Relaxed structures: P-4m2 HgCdTe2(001) [zincblende (100)] on Fd-3m Si(111)

6 cells of HgCdTe2(001) on 10 of Si(111), with [1-10] along [1-21]; the film is strained by +2.1% and −1.8% in the plane and −0.1% along its normal. The learned potential PET-MAD placed the film on the substrate, for up to three pairs of terminations. DFT then relaxed up to 6 Å on each side of the interface, with the rest of the substrate held and the rest of the film rigid, and the same atoms of each slab alone.

The interface (24 Cd, 10 H, 24 Hg, 160 Si and 48 Te atoms), relaxed in r2SCAN+rVV10:
266
Lattice="0 6.6516 0 -19.2015 0 0 0 0 64" pbc="T T F"
H -19.19 0.006 7.23
H -15.35 0.006 7.23
H -11.509 0.006 7.23
H -7.669 0.006 7.23
H -3.829 0.006 7.23
H -17.27 3.332 7.23
H -13.429 3.332 7.23
H -9.589 3.332 7.23
H -5.749 3.332 7.23
H -1.909 3.332 7.23
Si -19.193 0.004 8.724
Si -15.352 0.004 8.724
Si -11.512 0.004 8.724
Si -7.672 0.004 8.724
Si -3.832 0.004 8.724
Si -17.273 3.33 8.724
Si -13.432 3.33 8.724
Si -9.592 3.33 8.724
Si -5.752 3.33 8.724
Si -1.911 3.33 8.724
Si -17.274 1.111 9.48
Si -13.433 1.111 9.48
Si -9.593 1.111 9.48
Si -5.753 1.111 9.48
Si -1.913 1.111 9.48
Si -19.194 4.437 9.48
Si -15.354 4.437 9.48
Si -11.513 4.437 9.48
Si -7.673 4.437 9.48
Si -3.833 4.437 9.48
Si -17.272 1.112 11.829
Si -13.432 1.112 11.829
Si -9.591 1.112 11.829
Si -5.751 1.112 11.829
Si -1.911 1.112 11.829
Si -19.192 4.438 11.829
Si -15.352 4.438 11.829
Si -11.512 4.438 11.829
Si -7.671 4.438 11.829
Si -3.831 4.438 11.829
Si -19.192 2.22 12.608
Si -15.352 2.22 12.608
Si -11.511 2.22 12.608
Si -7.671 2.22 12.608
Si -3.831 2.22 12.608
Si -17.272 5.546 12.608
Si -13.431 5.546 12.608
Si -9.591 5.546 12.608
Si -5.751 5.546 12.608
Si -1.911 5.546 12.608
Si -15.361 2.217 14.955
Si -11.521 2.217 14.955
Si -7.681 2.217 14.955
Si -3.84 2.217 14.955
Si 0 2.217 14.955
Si -17.281 5.543 14.955
Si -13.441 5.543 14.955
Si -9.601 5.543 14.955
Si -5.76 5.543 14.955
Si -1.92 5.543 14.955
Si -15.361 0 15.739
Si -11.521 0 15.739
Si -7.681 0 15.739
Si -3.84 0 15.739
Si 0 0 15.739
Si -17.281 3.326 15.739
Si -13.441 3.326 15.739
Si -9.601 3.326 15.739
Si -5.76 3.326 15.739
Si -1.92 3.326 15.739
Si -15.361 0 18.091
Si -11.521 0 18.091
Si -7.681 0 18.091
Si -3.84 0 18.091
Si 0 0 18.091
Si -17.281 3.326 18.091
Si -13.441 3.326 18.091
Si -9.601 3.326 18.091
Si -5.76 3.326 18.091
Si -1.92 3.326 18.091
Si -17.281 1.109 18.875
Si -13.441 1.109 18.875
Si -9.601 1.109 18.875
Si -5.76 1.109 18.875
Si -1.92 1.109 18.875
Si -15.361 4.434 18.875
Si -11.521 4.434 18.875
Si -7.681 4.434 18.875
Si -3.84 4.434 18.875
Si 0 4.434 18.875
Si -17.281 1.109 21.226
Si -13.441 1.109 21.226
Si -9.601 1.109 21.226
Si -5.76 1.109 21.226
Si -1.92 1.109 21.226
Si -15.361 4.434 21.226
Si -11.521 4.434 21.226
Si -7.681 4.434 21.226
Si -3.84 4.434 21.226
Si 0 4.434 21.226
Si -15.361 2.217 22.01
Si -11.521 2.217 22.01
Si -7.681 2.217 22.01
Si -3.84 2.217 22.01
Si 0 2.217 22.01
Si -17.281 5.543 22.01
Si -13.441 5.543 22.01
Si -9.601 5.543 22.01
Si -5.76 5.543 22.01
Si -1.92 5.543 22.01
Si -15.361 2.217 24.362
Si -11.521 2.217 24.362
Si -7.681 2.217 24.362
Si -3.84 2.217 24.362
Si 0 2.217 24.362
Si -17.281 5.543 24.362
Si -13.441 5.543 24.362
Si -9.601 5.543 24.362
Si -5.76 5.543 24.362
Si -1.92 5.543 24.362
Si -15.361 0 25.146
Si -11.521 0 25.146
Si -7.681 0 25.146
Si -3.84 0 25.146
Si 0 0 25.146
Si -17.281 3.326 25.146
Si -13.441 3.326 25.146
Si -9.601 3.326 25.146
Si -5.76 3.326 25.146
Si -1.92 3.326 25.146
Si -15.355 0.011 27.508
Si -11.532 0.013 27.509
Si -17.271 3.322 27.489
Si -13.439 3.334 27.498
Si -9.614 3.33 27.493
Si -5.754 3.321 27.512
Si -1.93 3.32 27.503
Si -7.678 6.648 27.491
Si -3.846 6.632 27.509
Si -0.003 6.646 27.482
Si -19.195 4.427 28.24
Si -17.293 1.103 28.265
Si -13.443 1.137 28.322
Si -9.597 1.109 28.26
Si -5.762 1.099 28.29
Si -1.924 1.095 28.263
Si -15.353 4.44 28.278
Si -11.528 4.448 28.293
Si -7.691 4.429 28.261
Si -3.839 4.424 28.347
Si -17.32 1.086 30.609
Si -9.562 1.106 30.604
Si -5.802 1.103 30.65
Si -1.91 1.096 30.609
Si -19.16 4.404 30.571
Si -15.368 4.45 30.629
Si -7.71 4.391 30.604
Si -13.458 1.142 30.703
Si -3.824 4.419 30.744
Si -11.502 4.451 30.659
Si -3.854 2.149 31.408
Si -15.445 2.23 31.408
Si -11.464 2.219 31.391
Si -0.016 2.211 31.401
Si -17.279 5.54 31.409
Si -5.813 5.523 31.381
Si -1.834 5.533 31.391
Si -13.434 5.565 31.41
Si -9.589 5.565 31.415
Si -7.687 2.205 31.482
Te -3.542 1.756 33.914
Te -16.06 2.308 33.88
Te -10.926 2.478 33.882
Hg -0.312 2.559 33.861
Hg -17.016 5.196 33.873
Te -6.337 5.295 33.879
Hg -9.637 5.534 33.916
Te -1.24 5.457 33.884
Te -13.774 5.977 33.909
Cd -7.764 2.554 34.006
Cd -13.575 3.337 34.591
Cd -3.715 4.402 34.613
Cd -18.347 0.525 35.71
Cd -11.827 0.404 35.772
Cd -5.515 0.725 35.777
Te -7.355 2.451 36.833
Te -9.95 5.344 36.794
Te -0.816 2.407 36.873
Te -16.553 5.417 36.867
Te -13.433 2.216 37.128
Te -3.895 5.564 37.128
Hg -15.072 0.573 38.635
Hg -8.671 0.573 38.635
Hg -2.271 0.573 38.635
Hg -18.272 3.898 38.635
Hg -11.871 3.898 38.635
Hg -5.471 3.898 38.635
Te -16.672 2.236 40.279
Te -10.271 2.236 40.279
Te -3.871 2.236 40.279
Te -13.471 5.561 40.279
Te -7.071 5.561 40.279
Te -0.67 5.561 40.279
Cd -18.272 0.573 41.91
Cd -11.871 0.573 41.91
Cd -5.471 0.573 41.91
Cd -15.072 3.898 41.91
Cd -8.671 3.898 41.91
Cd -2.271 3.898 41.91
Te -13.471 2.236 43.54
Te -7.071 2.236 43.54
Te -0.67 2.236 43.54
Te -16.672 5.561 43.54
Te -10.271 5.561 43.54
Te -3.871 5.561 43.54
Hg -15.072 0.573 45.184
Hg -8.671 0.573 45.184
Hg -2.271 0.573 45.184
Hg -18.272 3.898 45.184
Hg -11.871 3.898 45.184
Hg -5.471 3.898 45.184
Te -16.672 2.236 46.828
Te -10.271 2.236 46.828
Te -3.871 2.236 46.828
Te -13.471 5.561 46.828
Te -7.071 5.561 46.828
Te -0.67 5.561 46.828
Cd -18.272 0.573 48.459
Cd -11.871 0.573 48.459
Cd -5.471 0.573 48.459
Cd -15.072 3.898 48.459
Cd -8.671 3.898 48.459
Cd -2.271 3.898 48.459
Te -13.471 2.236 50.089
Te -7.071 2.236 50.089
Te -0.67 2.236 50.089
Te -16.672 5.561 50.089
Te -10.271 5.561 50.089
Te -3.871 5.561 50.089
Hg -15.072 0.573 51.733
Hg -8.671 0.573 51.733
Hg -2.271 0.573 51.733
Hg -18.272 3.898 51.733
Hg -11.871 3.898 51.733
Hg -5.471 3.898 51.733
Te -16.691 2.237 53.375
Te -10.29 2.237 53.375
Te -3.89 2.237 53.375
Te -13.461 5.558 53.374
Te -7.06 5.558 53.374
Te -0.66 5.558 53.374
Cd -18.284 0.58 55.024
Cd -11.884 0.58 55.024
Cd -5.483 0.58 55.024
Cd -15.083 3.904 54.992
Cd -8.683 3.904 54.992
Cd -2.282 3.904 54.992
Te -13.719 2.027 56.705
Te -7.319 2.027 56.705
Te -0.918 2.027 56.705
Te -16.437 5.791 56.699
Te -10.036 5.791 56.699
Te -3.636 5.791 56.699
Hg -18.276 3.906 56.817
Hg -11.875 3.906 56.817
Hg -5.475 3.906 56.817

The strained slab of P-4m2 HgCdTe2(001) [zincblende (100)] alone (24 Cd, 24 Hg and 48 Te atoms), relaxed in r2SCAN+rVV10:
96
Lattice="0 6.6516 0 -19.2015 0 0 0 0 38.4" pbc="T T F"
Hg -15.064 0.542 7.569
Hg -8.664 0.542 7.57
Hg -2.264 0.541 7.569
Te -16.899 2.431 7.684
Te -10.498 2.431 7.684
Te -4.097 2.431 7.684
Te -13.219 5.311 7.673
Te -6.819 5.311 7.673
Te -0.419 5.311 7.672
Cd -18.259 0.54 9.388
Cd -11.857 0.541 9.388
Cd -5.456 0.541 9.388
Cd -15.052 3.872 9.361
Cd -8.651 3.872 9.362
Cd -2.251 3.872 9.362
Te -13.467 2.204 11.005
Te -7.066 2.204 11.006
Te -0.667 2.203 11.006
Te -16.642 5.536 11.005
Te -10.242 5.535 11.005
Te -3.841 5.535 11.006
Hg -15.058 0.547 12.649
Hg -8.657 0.547 12.649
Hg -2.256 0.547 12.649
Hg -18.258 3.872 12.649
Hg -11.857 3.872 12.649
Hg -5.457 3.872 12.649
Te -16.658 2.209 14.293
Te -10.257 2.209 14.293
Te -3.857 2.209 14.293
Te -13.457 5.535 14.293
Te -7.057 5.535 14.293
Te -0.656 5.535 14.293
Cd -18.258 0.547 15.924
Cd -11.857 0.547 15.924
Cd -5.457 0.547 15.924
Cd -15.058 3.872 15.924
Cd -8.657 3.872 15.924
Cd -2.256 3.872 15.924
Te -13.457 2.209 17.554
Te -7.057 2.209 17.554
Te -0.656 2.209 17.554
Te -16.658 5.535 17.554
Te -10.257 5.535 17.554
Te -3.857 5.535 17.554
Hg -15.058 0.547 19.198
Hg -8.657 0.547 19.198
Hg -2.256 0.547 19.198
Hg -18.258 3.872 19.198
Hg -11.857 3.872 19.198
Hg -5.457 3.872 19.198
Te -16.658 2.209 20.843
Te -10.257 2.209 20.843
Te -3.857 2.209 20.843
Te -13.457 5.535 20.843
Te -7.057 5.535 20.843
Te -0.656 5.535 20.843
Cd -18.258 0.547 22.473
Cd -11.857 0.547 22.473
Cd -5.457 0.547 22.473
Cd -15.058 3.872 22.473
Cd -8.657 3.872 22.473
Cd -2.256 3.872 22.473
Te -13.457 2.209 24.103
Te -7.057 2.209 24.103
Te -0.656 2.209 24.103
Te -16.658 5.535 24.103
Te -10.257 5.535 24.103
Te -3.857 5.535 24.103
Hg -15.058 0.547 25.747
Hg -8.657 0.547 25.747
Hg -2.256 0.547 25.747
Hg -18.258 3.872 25.747
Hg -11.857 3.872 25.747
Hg -5.457 3.872 25.747
Te -16.677 2.211 27.389
Te -10.276 2.211 27.389
Te -3.876 2.211 27.389
Te -13.447 5.532 27.388
Te -7.046 5.532 27.388
Te -0.646 5.532 27.388
Cd -18.27 0.553 29.038
Cd -11.87 0.553 29.038
Cd -5.469 0.553 29.038
Cd -15.069 3.878 29.006
Cd -8.669 3.878 29.006
Cd -2.268 3.878 29.006
Te -13.705 2.001 30.719
Te -7.305 2.001 30.719
Te -0.904 2.001 30.719
Te -16.423 5.765 30.713
Te -10.022 5.765 30.713
Te -3.622 5.765 30.713
Hg -18.262 3.88 30.831
Hg -11.861 3.88 30.831
Hg -5.461 3.88 30.831
